Relaxed surfaces of NbRuP (Pnma)

Miller indices refer to the conventional cell with roughly a = 6.4 Å, b = 3.7 Å, c = 7.2 Å. A slab's termination, or an adsorbate's site, needn't be the most stable one. Unless it was free, the lattice is the bulk crystal's, which may come from another functional.

A (210) slab (20 Nb, 20 P and 20 Ru atoms), relaxed in r2SCAN:
60
Lattice="7.166 0 0 0 9.7747 0 0 0 25.8324" pbc="T T F"
P 0.877 0.307 7.42
P 2.706 5.195 7.42
Nb 2.311 2.681 7.814
Nb 1.272 7.569 7.814
Ru 0.452 4.78 8.055
Ru 3.131 9.667 8.055
Ru 6.793 2.157 8.22
Ru 3.956 7.045 8.22
P 4.53 1.689 8.609
Nb 4.871 4.277 8.636
P 6.219 6.577 8.609
Nb 5.878 9.164 8.636
P 0.845 3.215 9.86
P 2.738 8.102 9.86
Nb 1.25 0.555 10.014
Nb 2.333 5.442 10.014
Ru 3.114 2.693 10.394
Ru 0.469 7.58 10.394
Ru 4.038 0.103 10.593
Ru 6.711 4.99 10.593
Nb 5.899 2.19 10.948
Nb 4.85 7.078 10.948
P 4.473 4.47 11.212
P 6.276 9.358 11.212
P 2.692 1.172 12.226
P 0.891 6.06 12.226
Nb 1.226 3.442 12.427
Nb 2.357 8.33 12.427
Ru 0.451 0.662 12.823
Ru 3.132 5.549 12.823
Ru 4.034 2.938 13.009
Ru 6.715 7.825 13.009
Nb 4.809 0.157 13.405
Nb 5.94 5.044 13.405
P 6.275 2.427 13.606
P 4.474 7.315 13.606
P 2.693 4.017 14.62
P 0.89 8.904 14.62
Nb 2.316 1.409 14.884
Nb 1.267 6.297 14.884
Ru 0.455 3.497 15.24
Ru 3.128 8.384 15.24
Ru 6.697 0.907 15.438
Ru 4.052 5.794 15.438
Nb 4.833 3.045 15.819
Nb 5.916 7.932 15.819
P 4.428 0.385 15.972
P 6.321 5.272 15.972
P 0.947 1.91 17.223
Nb 2.295 4.21 17.197
P 2.636 6.798 17.223
Nb 1.288 9.097 17.197
Ru 3.21 1.442 17.613
Ru 0.373 6.33 17.613
Ru 6.714 3.707 17.778
Ru 4.035 8.595 17.778
Nb 5.894 0.918 18.019
Nb 4.855 5.805 18.019
P 4.46 3.292 18.413
P 6.289 8.18 18.413

A (112) slab (20 Nb, 20 P and 20 Ru atoms), relaxed in r2SCAN:
60
Lattice="7.353 0 0 -3.5923 9.6184 0 0 0 25.6299" pbc="T T F"
P -0.911 4.595 7.4
P 2.055 2.222 7.546
Ru 0.494 6.53 7.615
Ru 1.424 0.071 8.03
Nb 4.088 3.911 7.953
Ru 4.129 1.206 8.131
Nb 2.438 8.611 8.097
Nb -0.609 2.085 8.296
P 2.765 6.102 8.426
P -0.119 8.576 8.38
Ru 1.357 4.177 8.54
Nb -2.097 6.697 8.455
Ru -1.127 4.41 9.804
P 0.136 0.069 9.901
P 4.761 2.523 9.941
Nb 2.204 1.773 10.163
Nb 0.722 6.573 10.174
Ru 3.44 7.448 10.407
Ru -1.383 8.586 10.417
Nb 3.426 4.643 10.638
Nb 1.333 9.466 10.569
P 0.916 3.949 10.9
Ru -0.527 2.032 11.026
P -1.82 6.336 11.034
Ru 4.281 2.238 12.164
P 2.873 0.352 12.276
P 2.033 7.566 12.295
Nb -3.249 9.279 12.536
Nb -1.207 4.337 12.646
Ru 1.55 5.314 12.737
Ru 4.091 6.444 12.893
Nb -0.505 7.421 12.984
Nb 1.537 2.479 13.094
P 3.608 4.192 13.335
P 6.36 1.788 13.354
Ru 1.36 9.52 13.466
Ru 2.408 0.108 14.604
P 0.108 5.423 14.596
P -2.628 7.809 14.73
Nb 2.215 7.115 14.992
Nb 4.308 2.292 15.061
Ru -0.329 3.173 15.213
Ru 2.201 4.31 15.223
Nb 7.029 0.367 15.467
Nb 4.919 5.185 15.456
P 1.744 2.071 15.729
P 0.88 9.235 15.689
Ru -0.585 7.348 15.825
Ru 4.284 7.581 17.09
Nb 0.385 5.061 17.175
P 2.876 5.656 17.203
Nb 2.49 0.054 17.334
P 5.76 3.182 17.25
Ru 5.104 0.934 17.499
Nb 3.203 3.147 17.533
Ru 0.456 2.069 17.6
Nb 1.553 7.847 17.677
Ru 5.147 5.228 18.015
P 3.586 9.536 18.084
P -0.801 7.163 18.23

A (013) slab (24 Nb, 24 P and 24 Ru atoms), relaxed in r2SCAN:
72
Lattice="6.3435 0 0 0 13.2584 0 0 0 25.769" pbc="T T F"
P 1.738 1.775 7.554
Nb 0.206 6.064 7.644
P 1.434 8.404 7.554
Nb 2.966 12.693 7.644
Ru 2.16 4.206 7.884
Ru 1.012 10.836 7.884
Ru 4.096 2.12 8.044
P 4.589 4.457 7.998
Ru 5.419 8.75 8.044
P 4.926 11.086 7.998
Nb 6.179 0.147 8.369
Nb 3.336 6.776 8.369
Nb 0.166 3.05 9.263
Nb 3.006 9.679 9.263
P 1.513 5.428 9.72
P 1.658 12.057 9.72
Ru 2.282 1.045 9.758
Ru 0.89 7.674 9.758
Ru 5.418 5.617 10.029
Ru 4.098 12.247 10.029
P 4.641 1.278 10.101
P 4.875 7.907 10.101
Nb 3.348 3.637 10.325
Nb 6.167 10.266 10.325
Nb 3.052 6.546 11.411
Nb 0.119 13.175 11.411
P 1.455 2.242 11.634
P 1.716 8.871 11.634
Ru 0.931 4.512 11.728
Ru 2.241 11.142 11.728
Ru 5.427 2.464 11.975
Ru 4.088 9.094 11.975
P 4.891 4.76 12.16
P 4.624 11.389 12.16
Nb 3.322 0.489 12.356
Nb 6.193 7.118 12.356
Nb 3.021 3.384 13.413
Nb 0.15 10.014 13.413
P 1.72 5.742 13.609
P 1.452 12.371 13.609
Ru 0.916 1.409 13.794
Ru 2.255 8.038 13.794
Ru 4.103 5.99 14.041
Ru 5.413 12.619 14.041
P 4.888 1.631 14.135
P 4.627 8.261 14.135
Nb 6.224 3.957 14.358
Nb 3.291 10.586 14.358
Nb 2.996 0.236 15.444
Nb 0.176 6.866 15.444
P 1.703 2.595 15.668
Ru 2.246 4.885 15.74
P 1.469 9.224 15.668
Ru 0.926 11.514 15.74
Ru 4.062 2.828 16.011
P 4.685 5.075 16.049
Ru 5.453 9.457 16.011
P 4.83 11.704 16.049
Nb 6.178 0.823 16.506
Nb 3.338 7.452 16.506
Nb 0.165 3.726 17.4
Nb 3.007 10.356 17.4
Ru 2.247 1.753 17.725
Ru 0.924 8.382 17.725
P 1.417 6.046 17.771
P 1.754 12.675 17.771
Ru 5.332 6.296 17.885
Ru 4.183 12.925 17.885
Nb 3.378 4.438 18.124
Nb 6.138 11.068 18.124
P 4.606 2.098 18.215
P 4.91 8.727 18.215

A (101) slab (12 Nb, 12 P and 12 Ru atoms), relaxed in r2SCAN:
36
Lattice="3.7183 0 0 0 9.5704 0 0 0 27.6444" pbc="T T F"
P 0.93 7.152 7.342
Nb 2.789 9.119 7.635
Nb 0.93 4.546 7.826
Ru 2.789 2.522 8.147
P 0.93 1.162 8.281
Ru 2.789 6.558 8.702
Ru 0.93 8.423 9.48
P 2.789 4.352 9.63
Ru 0.93 2.954 10.072
Nb 2.789 0.829 10.458
Nb 0.93 5.823 10.753
P 2.789 7.777 10.778
P 0.93 1.786 12.128
Nb 2.789 3.76 12.164
Nb 0.93 8.755 12.377
Ru 2.789 6.622 12.84
P 0.93 5.249 13.323
Ru 2.789 1.157 13.416
Ru 0.93 3.048 14.228
P 2.789 8.527 14.322
Ru 0.93 7.154 14.804
Nb 2.789 5.02 15.268
Nb 0.93 0.445 15.481
P 2.789 2.418 15.516
P 0.93 5.998 16.866
Nb 2.789 7.952 16.892
Nb 0.93 3.375 17.187
Ru 2.789 1.251 17.573
P 0.93 9.423 18.014
Ru 2.789 5.352 18.164
Ru 0.93 7.217 18.943
P 2.789 3.043 19.364
Ru 0.93 1.683 19.497
Nb 2.789 9.229 19.818
Nb 0.93 4.656 20.01
P 2.789 6.623 20.302
